Relaxed point defects in Cu2SiSe3 (Cc)

Each is one defect in a periodic cell, named by the atoms that it adds and removes. Nearby atoms may have rearranged, and its site needn't be the most stable one. Unless it was free, the lattice is the bulk crystal's, which may come from another functional.

One interstitial H atom (Cu16HSe24Si8, charge +1), loosely relaxed in r2SCAN+rVV10:
49
Lattice="-5.3808 5.8388 6.3508 -5.3808 -5.8388 6.3508 7.9082 5.8388 6.2443" pbc="T T T"
Se -1.045 -0.976 3.249
Cu -2.09 0.999 4.004
Cu 1.191 2.862 3.987
Se 4.545 4.907 6.239
Se -2.05 4.892 6.305
Se -2.102 -2.954 6.401
Se -2.117 1.002 6.381
Se -5.435 2.842 6.435
Se 1.21 2.85 6.36
Se -5.394 -4.839 6.643
Si 0.052 1.013 6.985
Cu 3.46 2.946 7.145
Cu 6.802 4.806 7.103
Cu -3.103 -0.968 7.212
Cu -3.166 2.971 7.177
Cu 0.236 4.839 7.167
Se 0.134 0.949 9.388
Se 3.542 6.751 9.399
Se -6.409 0.927 9.487
Se 3.578 3.044 9.52
Se -3.087 6.766 9.482
Se -6.456 -2.847 9.587
Se -3.121 -1 9.588
Cu 2.493 1.003 9.592
Se -3.138 2.985 9.55
Se 0.199 4.829 9.552
Si -7.558 -0.988 10.248
Si -0.946 -1.028 10.187
Si -4.254 4.823 10.221
Si 2.362 4.852 10.17
Cu -0.895 2.886 10.348
Cu -0.796 6.824 10.331
Cu 2.421 8.64 10.313
Cu -4.122 0.993 10.353
Cu -7.437 2.867 10.382
H 2.76 1.073 11.344
Se -4.14 4.926 12.62
Se 2.523 4.937 12.565
Se -4.154 0.997 12.737
Se -0.859 2.863 12.714
Se -0.834 6.819 12.719
Si -1.982 1.003 13.349
Si 1.339 6.842 13.334
Si -8.479 1.002 13.463
Cu -5.211 2.984 13.488
Cu 1.4 3.04 13.451
Cu -1.87 4.853 13.549
Se -5.193 2.979 15.869
Se -1.853 4.775 15.938

One interstitial H atom (Cu16HSe24Si8, charge -1), loosely relaxed in r2SCAN+rVV10:
49
Lattice="-5.3808 5.8388 6.3508 -5.3808 -5.8388 6.3508 7.9082 5.8388 6.2443" pbc="T T T"
Se -1.093 -1.014 3.219
Cu -2.026 1.001 3.999
Cu 1.21 2.898 4.026
Se 4.528 4.913 6.213
Se -2.031 4.884 6.282
Se -5.393 -4.82 6.429
Se -1.987 0.919 6.378
Se 1.226 2.843 6.396
Se -5.377 2.875 6.419
Si 0.197 0.899 7.004
Cu 3.487 2.958 7.118
Cu 0.246 4.856 7.145
Cu 6.753 4.865 7.053
Cu -3.056 -1.033 7.172
Cu -3.046 2.844 7.17
H -4.166 4.946 7.889
Se 0.251 0.933 9.438
Si -4.207 4.827 9.382
Se 3.585 6.767 9.393
Se -6.385 0.917 9.475
Se 3.532 2.991 9.497
Se -3.009 6.856 9.486
Se -6.415 -2.844 9.561
Se -3.092 -0.989 9.561
Se -3.034 2.902 9.577
Se 0.246 4.866 9.551
Si -7.541 -1.006 10.249
Si -0.913 -0.982 10.172
Si 2.423 4.844 10.153
Cu 2.535 0.986 10.286
Cu -7.488 2.836 10.346
Cu -0.779 2.881 10.338
Cu 2.495 8.703 10.278
Cu -4.135 0.971 10.38
Cu -0.737 6.857 10.362
Se -4.102 4.937 12.536
Se 2.556 4.936 12.554
Se -7.438 2.824 12.713
Se -0.825 2.881 12.716
Se -0.78 6.827 12.741
Se -4.139 1.037 12.766
Si -1.958 1.028 13.336
Si 1.403 6.868 13.311
Si -8.579 1.002 13.45
Cu 1.454 3 13.415
Cu -5.174 3.073 13.508
Cu -1.912 4.861 13.471
Se -5.158 3.01 15.891
Se -1.805 4.845 15.874
